Relaxed structures from a DFT study of Fe on Ga's site at the threading mixed (a+c) dislocation in GaN (P63mc)

They can include metastable forms and reference structures, such as a clean host or a free molecule. Learned potentials proposed many of the starting structures, and made any amorphous part.

The defect in the dipole's cell (FeGa335N336, net moment 5 μB), relaxed in r2SCAN:
672
Lattice="19.2073 -19.3712 2.4399 18.9034 19.3712 -3.2153 0 0 10.3674" pbc="T T T"
N 16.952 11.996 -1.869
N 21.707 9.21 -1.766
N 20.167 11.985 -1.76
N 23.337 11.996 -1.796
N 15.478 14.845 -1.813
N 18.727 14.77 -1.66
Ga 13.675 10.167 -1.552
N 21.921 14.763 -1.639
Ga 28.041 7.448 -1.508
Ga 26.451 10.163 -1.374
N 20.629 17.536 -1.433
N 17.453 17.572 -1.445
Ga 16.89 10.12 -1.277
Ga 15.337 12.949 -1.32
Ga 24.912 7.425 -1.202
Ga 20.11 10.133 -1.15
Ga 23.3 10.159 -1.183
Ga 24.938 12.916 -1.188
Ga 26.619 4.717 -1.125
Ga 18.545 7.35 -1.141
Ga 21.756 7.383 -1.082
Ga 18.571 12.9 -1.131
Ga 21.773 12.907 -1.093
Ga 17.154 15.7 -1.002
Ga 20.335 4.611 -0.91
Ga 23.511 4.645 -0.935
Ga 20.359 15.672 -0.94
Ga 28.59 2.091 -0.791
Ga 25.461 1.911 -0.69
Ga 19.084 18.451 -0.715
Ga 35.336 0.976 -0.631
Ga 32.203 1.266 -0.617
Ga 19.143 1.821 -0.619
Ga 22.303 1.864 -0.627
Ga 30.314 -0.507 -0.486
N 32.566 4.784 -0.375
Ga 21.061 -0.928 -0.29
Ga 24.223 -0.89 -0.316
Ga 27.363 -0.809 -0.33
N 7.079 4.641 -0.28
Ga 12.851 0.537 -0.125
Ga 34.169 3.787 -0.117
N 10.353 4.575 -0.112
N 8.861 7.397 -0.063
Ga 26.215 -3.632 0.027
Ga 9.882 0.84 0.03
Ga 3.567 0.919 0.049
Ga 6.732 0.911 0.038
N 31.308 -4.39 0.118
N 10.522 10.209 0.099
Ga 29.489 -3.551 0.245
N 12.117 7.325 0.22
Ga 16.794 -3.801 0.319
Ga 5.444 3.695 0.262
Ga 8.654 3.663 0.331
N 29.553 4.798 0.267
N 13.715 4.409 0.403
N 27.979 7.47 0.432
N 13.72 10.182 0.421
Ga 7.21 6.469 0.454
Ga 11.926 3.575 0.558
Ga 10.427 6.413 0.64
N 15.327 7.284 0.591
N 26.406 10.184 0.57
N 15.373 12.969 0.648
Ga 31.273 -6.287 0.725
N 12.203 -4.772 0.725
Ga 31.189 4.078 0.714
N 24.89 7.418 0.743
N 16.914 10.124 0.689
Ga 15.398 -6.588 0.834
N 26.593 4.69 0.817
N 18.564 7.33 0.822
N 20.111 10.136 0.808
N 23.278 10.168 0.769
N 18.571 12.918 0.829
N 24.894 12.947 0.76
N 10.642 -7.437 0.882
N 17.129 4.504 0.93
Ga 29.606 6.604 0.883
N 21.759 7.372 0.872
Ga 12.08 9.207 0.866
N 21.748 12.929 0.861
N 33.482 -1.653 0.997
N 23.524 4.621 1.016
Ga 13.671 6.289 1.017
N 17.132 15.727 0.959
N 20.323 15.704 1.016
N 20.363 4.58 1.05
Ga 28.018 9.274 1.059
Ga 13.692 12.058 1.071
N 7.549 -7.387 1.232
Ga 13.846 -4.065 1.186
Ga 33.129 -3.533 1.244
N 28.647 2.009 1.159
Ga 15.274 9.175 1.188
N 19.042 18.493 1.239
Ga 12.275 -6.585 1.333
N 9.224 -4.666 1.264
N 35.356 1.03 1.328
N 32.235 1.343 1.322
N 19.171 1.778 1.34
N 22.335 1.832 1.331
N 25.498 1.873 1.269
Ga 26.501 6.533 1.314
Ga 24.878 9.25 1.338
Ga 16.931 11.982 1.348
N 30.295 -0.529 1.439
N 16.014 1.633 1.356
Ga 28.193 3.837 1.408
Ga 16.95 6.4 1.405
Ga 18.506 9.199 1.402
Ga 21.715 9.226 1.45
Ga 23.338 11.994 1.436
Ga 15.449 14.8 1.398
Ga 10.692 -9.24 1.498
N 6.158 -4.607 1.492
Ga 20.188 6.45 1.55
Ga 23.371 6.479 1.52
Ga 20.155 11.978 1.465
N 11.202 -1.986 1.563
N 24.248 -0.926 1.639
N 27.378 -0.854 1.619
Ga 15.61 3.506 1.592
Ga 18.702 14.745 1.561
Ga 21.901 14.747 1.59
N 8.057 -1.85 1.681
N 14.765 -1.368 1.706
N 17.907 -1.061 1.726
N 21.086 -0.968 1.667
Ga 35.142 -0.854 1.74
Ga 18.812 3.65 1.748
Ga 25.137 3.732 1.685
Ga 9.163 -6.505 1.777
Ga 10.83 -3.824 1.847
N 4.895 -1.832 1.757
N 12.834 0.567 1.805
Ga 21.998 3.697 1.772
N 34.143 3.868 1.817
Ga 17.43 17.535 1.779
Ga 20.601 17.512 1.793
N 23.036 -3.713 1.949
Ga 32.113 -0.578 1.882
N 19.877 -3.752 2.024
N 26.245 -3.674 1.989
N 3.594 0.942 2.004
N 6.757 0.939 1.992
N 9.897 0.881 1.982
Ga 27.157 1.033 1.991
Ga 30.357 1.474 2.027
N 23.07 -14.725 2.123
Ga 7.765 -3.709 2.131
Ga 17.673 0.827 2.108
Ga 20.809 0.908 2.083
Ga 23.973 0.949 2.05
Ga 33.849 2.015 2.126
N 19.9 -14.72 2.191
N 21.625 -6.488 2.192
N 24.819 -6.459 2.174
N 29.514 -3.559 2.192
N 5.469 3.719 2.22
N 21.631 -11.98 2.271
N 24.828 -11.968 2.253
N 23.27 -9.225 2.263
N 26.488 -9.197 2.321
N 28.058 -6.397 2.325
N 16.773 -3.885 2.256
Ga 4.629 -3.692 2.251
Ga 14.655 0.575 2.252
N 8.685 3.698 2.293
N 16.783 -14.655 2.385
N 18.475 -11.968 2.433
N 20.094 -9.247 2.361
N 18.475 -6.539 2.375
Ga 19.559 -1.886 2.443
Ga 22.721 -1.841 2.388
Ga 25.886 -1.791 2.384
Ga 29.052 -1.665 2.36
Ga 12.88 -1.403 2.406
Ga 9.706 -1.004 2.384
Ga 6.52 -0.931 2.449
N 7.233 6.488 2.414
Ga 19.607 -18.451 2.523
Ga 16.394 -2.038 2.535
Ga 3.346 -0.924 2.486
N 11.959 3.595 2.516
N 31.066 3.76 2.529
N 16.937 -9.257 2.62
N 10.463 6.431 2.607
Ga 21.476 -15.684 2.723
N 31.34 -6.291 2.703
Ga 21.495 -4.623 2.693
Ga 24.672 -4.583 2.67
Ga 11.564 1.698 2.714
Ga 2.045 1.847 2.731
Ga 5.212 1.85 2.71
Ga 8.385 1.817 2.724
Ga 18.337 -15.676 2.837
N 15.335 -11.935 2.753
Ga 23.239 -7.371 2.846
N 15.34 -6.561 2.772
Ga 27.93 -4.494 2.798
N 29.544 6.539 2.822
N 12.115 9.199 2.839
Ga 20.063 -12.919 2.942
Ga 23.223 -12.908 2.853
Ga 21.698 -10.153 2.939
Ga 24.875 -10.125 2.913
Ga 26.444 -7.326 2.902
Ga 18.391 -4.685 2.86
Ga 7.099 4.614 2.941
Ga 32.672 4.685 2.872
Ga 28.084 -10.112 3.037
N 13.786 -9.24 3.012
Ga 20.09 -7.41 2.953
N 13.727 -3.782 3.003
N 13.733 6.298 2.996
N 27.969 9.243 3
N 13.716 12.069 3.045
Ga 18.553 -10.162 3.12
Ga 29.678 -7.271 3.139
Ga 10.359 4.532 3.1
Ga 16.939 -12.884 3.179
N 12.202 -11.895 3.201
Ga 16.969 -7.44 3.236
N 33.115 -3.531 3.198
Ga 8.85 7.381 3.154
N 15.304 9.173 3.16
N 12.213 -6.528 3.273
Ga 15.318 -4.723 3.33
N 28.096 3.743 3.347
N 26.446 6.488 3.258
N 24.851 9.232 3.284
Ga 10.488 10.197 3.311
N 16.953 11.996 3.316
Ga 15.413 -10.143 3.448
N 10.636 -9.207 3.439
Ga 31.358 -4.422 3.355
N 16.976 6.379 3.371
Ga 12.078 7.3 3.43
N 18.52 9.194 3.363
N 21.709 9.216 3.406
N 20.169 11.987 3.423
N 23.336 11.998 3.386
N 15.478 14.844 3.37
N 15.539 3.519 3.528
Ga 29.698 4.745 3.512
N 20.177 6.427 3.507
N 23.338 6.447 3.47
N 18.727 14.769 3.523
N 21.921 14.763 3.545
Ga 13.83 -12.802 3.596
N 25.069 3.679 3.631
Ga 13.757 4.419 3.641
Ga 13.675 10.167 3.631
Ga 13.839 -7.446 3.67
N 9.104 -6.464 3.72
N 35.108 -0.814 3.692
N 18.768 3.62 3.706
N 21.947 3.655 3.726
Ga 28.041 7.449 3.675
N 17.453 17.572 3.739
N 10.735 -3.741 3.783
N 32.083 -0.564 3.818
Ga 15.294 7.291 3.802
Ga 26.45 10.163 3.81
N 20.629 17.536 3.75
Ga 12.265 -10.107 3.869
Ga 16.891 10.119 3.907
Ga 15.337 12.949 3.864
Ga 12.35 -4.729 3.97
N 20.755 0.859 4.036
N 23.908 0.895 4.006
N 27.088 0.974 3.951
N 30.29 1.359 3.966
Ga 18.545 7.351 4.043
Ga 24.912 7.425 3.982
Ga 20.11 10.135 4.029
Ga 23.301 10.161 3.997
Ga 24.938 12.916 3.996
Ga 10.707 -7.417 4.126
N 7.7 -3.66 4.077
N 17.623 0.786 4.057
N 33.842 2.094 4.075
Ga 17.083 4.555 4.143
Ga 26.619 4.717 4.059
Ga 21.757 7.388 4.096
Ga 18.572 12.9 4.054
Ga 21.773 12.908 4.091
N 4.578 -3.653 4.202
Ga 33.464 -1.725 4.217
N 14.618 0.547 4.185
Ga 23.511 4.647 4.249
Ga 17.154 15.7 4.181
Ga 20.359 15.672 4.243
N 22.669 -1.892 4.343
N 25.836 -1.848 4.339
N 28.976 -1.756 4.315
N 12.826 -1.328 4.342
N 9.647 -0.953 4.344
Ga 20.336 4.613 4.275
N 19.508 -1.94 4.398
N 3.296 -0.883 4.44
N 6.463 -0.885 4.405
Ga 28.59 2.091 4.393
N 19.63 -18.42 4.479
Ga 7.575 -7.386 4.473
Ga 9.253 -4.692 4.508
N 16.391 -2.115 4.486
Ga 25.461 1.912 4.494
Ga 19.084 18.452 4.469
N 21.445 -4.664 4.645
N 24.645 -4.618 4.63
Ga 35.336 0.976 4.553
Ga 32.203 1.266 4.567
Ga 15.989 1.71 4.578
Ga 19.143 1.822 4.564
Ga 22.303 1.865 4.557
N 21.494 -15.661 4.677
Ga 6.151 -4.623 4.727
Ga 30.314 -0.507 4.698
N 11.501 1.781 4.673
N 1.997 1.888 4.685
N 5.168 1.89 4.665
N 8.345 1.865 4.681
N 18.343 -15.642 4.787
N 23.233 -12.891 4.807
N 23.22 -7.386 4.801
N 18.315 -4.741 4.805
N 27.921 -4.545 4.769
Ga 11.15 -2.073 4.796
N 32.566 4.784 4.808
N 20.056 -12.902 4.891
N 21.684 -10.151 4.89
N 24.881 -10.122 4.87
N 20.046 -7.429 4.9
N 26.448 -7.342 4.866
Ga 8.026 -1.884 4.908
Ga 14.737 -1.285 4.943
Ga 17.886 -0.999 4.948
Ga 21.061 -0.928 4.894
Ga 24.223 -0.89 4.867
Ga 27.363 -0.809 4.853
N 7.079 4.641 4.903
N 28.109 -10.112 5.003
Ga 4.866 -1.855 4.985
N 16.91 -12.861 5.12
N 18.518 -10.161 5.064
N 29.714 -7.288 5.113
Ga 12.851 0.537 5.059
Ga 34.169 3.787 5.067
N 10.352 4.575 5.072
N 8.861 7.397 5.121
Ga 18.094 -17.506 5.241
N 16.902 -7.471 5.179
Ga 23.013 -3.678 5.176
Ga 26.215 -3.632 5.211
Ga 9.882 0.84 5.214
Ga 3.568 0.918 5.233
Ga 6.732 0.911 5.221
N 15.203 -4.813 5.267
N 31.308 -4.39 5.302
Ga 19.864 -3.712 5.256
N 10.521 10.209 5.282
Ga 19.953 -14.756 5.426
Ga 23.106 -14.752 5.352
N 15.358 -10.16 5.389
Ga 21.625 -6.462 5.424
Ga 24.802 -6.431 5.4
Ga 29.49 -3.551 5.429
Ga 5.444 3.695 5.446
N 12.117 7.325 5.404
N 13.763 -12.843 5.536
Ga 21.661 -11.991 5.504
Ga 24.839 -11.977 5.478
Ga 23.277 -9.215 5.492
Ga 26.474 -9.191 5.543
Ga 28.023 -6.377 5.544
Ga 16.794 -3.801 5.503
Ga 8.654 3.663 5.514
N 29.554 4.798 5.451
Ga 16.858 -14.707 5.626
Ga 20.121 -9.239 5.598
N 13.766 -7.479 5.61
Ga 18.497 -6.511 5.615
N 13.715 4.408 5.587
Ga 7.21 6.469 5.638
N 27.98 7.47 5.615
N 13.718 10.182 5.604
Ga 18.527 -11.987 5.672
Ga 11.926 3.575 5.741
N 12.203 -10.136 5.809
Ga 10.427 6.413 5.824
N 15.326 7.283 5.775
N 26.409 10.183 5.754
N 15.373 12.97 5.832
Ga 16.985 -9.267 5.862
Ga 31.273 -6.287 5.908
N 12.203 -4.772 5.908
Ga 31.189 4.078 5.897
N 24.891 7.418 5.928
N 16.909 10.123 5.873
N 23.292 10.178 5.944
N 24.896 12.95 5.944
Ga 15.401 -11.972 5.995
Ga 15.399 -6.588 6.017
N 26.594 4.689 6
N 18.563 7.33 6.007
N 21.761 7.357 6.049
Ga 12.079 9.207 6.05
N 20.093 10.145 5.983
N 18.569 12.921 6.014
N 21.749 12.929 6.045
N 10.642 -7.437 6.066
N 17.128 4.503 6.114
Ga 29.606 6.604 6.067
N 17.131 15.728 6.142
N 33.482 -1.653 6.181
N 20.361 4.577 6.235
N 23.526 4.617 6.2
Ga 13.671 6.288 6.201
Ga 28.02 9.273 6.243
N 20.323 15.705 6.2
Ga 13.844 -9.27 6.255
N 28.647 2.009 6.343
Ga 13.692 12.058 6.254
Ga 12.272 -11.933 6.444
N 7.549 -7.387 6.417
N 9.224 -4.666 6.448
Ga 13.846 -4.065 6.369
Ga 33.129 -3.533 6.428
Ga 15.271 9.175 6.372
N 19.042 18.494 6.422
Ga 12.275 -6.585 6.517
N 35.356 1.03 6.512
N 32.235 1.343 6.506
N 16.013 1.633 6.54
N 19.17 1.777 6.524
N 22.335 1.831 6.514
N 25.498 1.872 6.453
Ga 26.502 6.533 6.497
Ga 24.88 9.25 6.523
Ga 16.931 11.982 6.531
N 30.295 -0.529 6.623
Ga 28.194 3.837 6.592
Ga 16.949 6.399 6.589
Ga 18.502 9.2 6.586
Fe 21.713 9.227 6.633
Ga 23.34 11.997 6.621
Ga 15.449 14.8 6.582
Ga 10.692 -9.24 6.681
N 6.158 -4.607 6.676
N 11.202 -1.986 6.746
Ga 20.186 6.448 6.735
Ga 23.374 6.475 6.704
Ga 20.155 11.98 6.65
Ga 18.701 14.747 6.745
N 24.248 -0.926 6.822
N 27.378 -0.855 6.803
Ga 15.609 3.506 6.776
Ga 21.902 14.748 6.774
N 4.895 -1.832 6.94
N 8.057 -1.85 6.865
N 14.765 -1.368 6.89
N 17.906 -1.061 6.91
N 21.086 -0.968 6.851
Ga 35.142 -0.854 6.924
Ga 18.81 3.648 6.932
Ga 25.139 3.73 6.869
Ga 9.163 -6.505 6.961
Ga 10.83 -3.824 7.031
N 12.834 0.567 6.988
Ga 21.998 3.697 6.956
N 34.143 3.868 7
Ga 17.429 17.536 6.963
Ga 20.601 17.513 6.977
N 23.036 -3.713 7.133
Ga 32.114 -0.579 7.066
N 18.045 -17.456 7.195
N 19.877 -3.752 7.208
N 26.245 -3.674 7.173
N 3.594 0.942 7.188
N 6.757 0.939 7.176
N 9.897 0.881 7.166
Ga 23.973 0.949 7.234
Ga 27.158 1.033 7.175
Ga 30.357 1.475 7.211
N 23.07 -14.725 7.307
Ga 7.765 -3.709 7.314
Ga 17.673 0.826 7.291
Ga 20.809 0.908 7.266
Ga 33.849 2.015 7.31
N 19.9 -14.721 7.375
N 24.828 -11.968 7.436
N 23.27 -9.225 7.446
N 21.625 -6.488 7.375
N 24.818 -6.459 7.358
N 16.773 -3.885 7.44
Ga 4.629 -3.692 7.434
N 29.514 -3.559 7.376
Ga 14.655 0.574 7.435
N 5.469 3.719 7.404
N 21.631 -11.98 7.455
N 20.094 -9.247 7.545
N 26.487 -9.197 7.505
N 28.058 -6.397 7.509
Ga 29.053 -1.665 7.544
N 8.685 3.698 7.477
N 16.783 -14.655 7.569
N 18.475 -11.968 7.617
N 18.475 -6.539 7.558
Ga 19.559 -1.886 7.627
Ga 22.721 -1.841 7.572
Ga 25.886 -1.791 7.567
Ga 12.88 -1.403 7.59
Ga 9.706 -1.004 7.568
Ga 6.52 -0.931 7.632
N 7.233 6.488 7.598
Ga 19.607 -18.452 7.706
Ga 16.394 -2.038 7.719
Ga 3.346 -0.924 7.67
N 11.959 3.595 7.7
N 31.066 3.759 7.712
N 16.938 -9.256 7.804
N 10.463 6.431 7.79
Ga 21.476 -15.684 7.907
N 15.335 -11.935 7.937
N 31.34 -6.291 7.886
Ga 21.495 -4.623 7.876
Ga 24.672 -4.583 7.854
Ga 11.564 1.698 7.898
Ga 2.045 1.847 7.915
Ga 5.212 1.85 7.893
Ga 8.385 1.817 7.908
Ga 18.337 -15.676 8.021
Ga 23.223 -12.908 8.037
Ga 23.239 -7.371 8.03
N 15.34 -6.561 7.956
Ga 18.391 -4.685 8.044
Ga 27.93 -4.494 7.982
N 29.544 6.539 8.005
N 12.115 9.199 8.022
Ga 20.063 -12.919 8.126
Ga 21.698 -10.153 8.123
Ga 24.875 -10.125 8.096
Ga 20.09 -7.41 8.136
Ga 26.444 -7.326 8.086
Ga 7.099 4.614 8.125
Ga 32.672 4.685 8.056
Ga 28.084 -10.112 8.22
N 13.787 -9.24 8.195
N 13.727 -3.782 8.187
N 13.733 6.298 8.179
N 27.97 9.243 8.184
N 13.715 12.069 8.228
Ga 18.553 -10.163 8.303
Ga 29.678 -7.271 8.323
Ga 10.359 4.532 8.284
Ga 8.85 7.38 8.338
N 15.304 9.172 8.344
Ga 16.939 -12.884 8.362
N 12.203 -11.895 8.385
Ga 16.969 -7.44 8.42
N 33.115 -3.53 8.382
N 26.446 6.488 8.441
N 12.214 -6.528 8.456
Ga 15.318 -4.723 8.513
Ga 31.358 -4.422 8.538
N 28.096 3.743 8.531
N 18.52 9.195 8.548
N 24.851 9.233 8.469
Ga 10.488 10.197 8.494
Ga 15.414 -10.143 8.632
N 10.637 -9.207 8.623
N 16.976 6.379 8.555
Ga 12.078 7.3 8.613
N 15.539 3.519 8.711
Ga 29.699 4.744 8.696
N 20.178 6.424 8.691
N 23.337 6.445 8.654
Ga 13.83 -12.802 8.78
N 25.07 3.678 8.815
Ga 13.757 4.419 8.825
Ga 13.839 -7.446 8.854
N 9.104 -6.463 8.904
N 35.107 -0.813 8.876
N 18.767 3.619 8.89
N 21.947 3.653 8.91
N 10.735 -3.74 8.967
N 32.083 -0.564 9.002
Ga 15.294 7.291 8.985
Ga 12.266 -10.107 9.053
N 27.088 0.974 9.135
Ga 12.35 -4.729 9.154
N 17.623 0.786 9.241
N 20.754 0.859 9.22
N 23.908 0.895 9.19
N 30.29 1.36 9.15
Ga 10.707 -7.417 9.31
N 7.7 -3.659 9.261
N 33.842 2.095 9.259
Ga 17.083 4.555 9.327
N 4.578 -3.652 9.386
Ga 33.464 -1.725 9.401
N 14.618 0.547 9.369
N 22.669 -1.892 9.526
N 25.836 -1.848 9.522
N 28.976 -1.756 9.498
N 12.826 -1.328 9.526
N 9.647 -0.953 9.527
N 19.508 -1.94 9.581
N 3.296 -0.882 9.624
N 6.463 -0.885 9.588
N 19.63 -18.42 9.662
Ga 7.575 -7.386 9.656
Ga 9.254 -4.691 9.691
N 16.391 -2.115 9.67
N 21.445 -4.664 9.829
N 24.645 -4.618 9.814
Ga 15.989 1.71 9.762
N 5.168 1.89 9.848
N 21.494 -15.661 9.86
Ga 6.152 -4.621 9.911
N 11.501 1.781 9.856
N 1.997 1.888 9.869
N 8.345 1.865 9.864
N 18.343 -15.642 9.97
N 23.233 -12.891 9.991
N 23.22 -7.386 9.985
N 26.448 -7.342 10.049
N 18.315 -4.741 9.989
N 27.921 -4.545 9.953
Ga 11.15 -2.073 9.979
N 20.056 -12.902 10.075
N 21.684 -10.151 10.074
N 24.881 -10.122 10.054
N 20.046 -7.43 10.084
Ga 8.026 -1.883 10.091
Ga 14.737 -1.286 10.127
Ga 17.886 -0.999 10.132
N 18.518 -10.161 10.248
N 28.109 -10.112 10.186
Ga 4.866 -1.854 10.168
N 16.91 -12.861 10.304
N 29.714 -7.288 10.296
Ga 18.094 -17.506 10.425
N 16.902 -7.471 10.363
Ga 19.864 -3.712 10.44
Ga 23.013 -3.679 10.36
Ga 23.106 -14.752 10.536
N 15.203 -4.813 10.451
Ga 19.953 -14.756 10.609
N 15.358 -10.16 10.573
Ga 21.625 -6.462 10.607
Ga 24.802 -6.431 10.584
N 13.763 -12.843 10.72
Ga 21.661 -11.991 10.688
Ga 24.839 -11.977 10.662
Ga 23.276 -9.215 10.676
Ga 26.474 -9.191 10.727
Ga 28.023 -6.377 10.727
Ga 16.858 -14.707 10.809
Ga 20.121 -9.239 10.781
N 13.766 -7.479 10.794
Ga 18.497 -6.511 10.799
Ga 18.527 -11.987 10.856
N 12.203 -10.137 10.992
Ga 16.985 -9.267 11.045
Ga 15.401 -11.972 11.178
Ga 13.844 -9.27 11.439
Ga 12.272 -11.933 11.627
N 18.045 -17.456 12.379
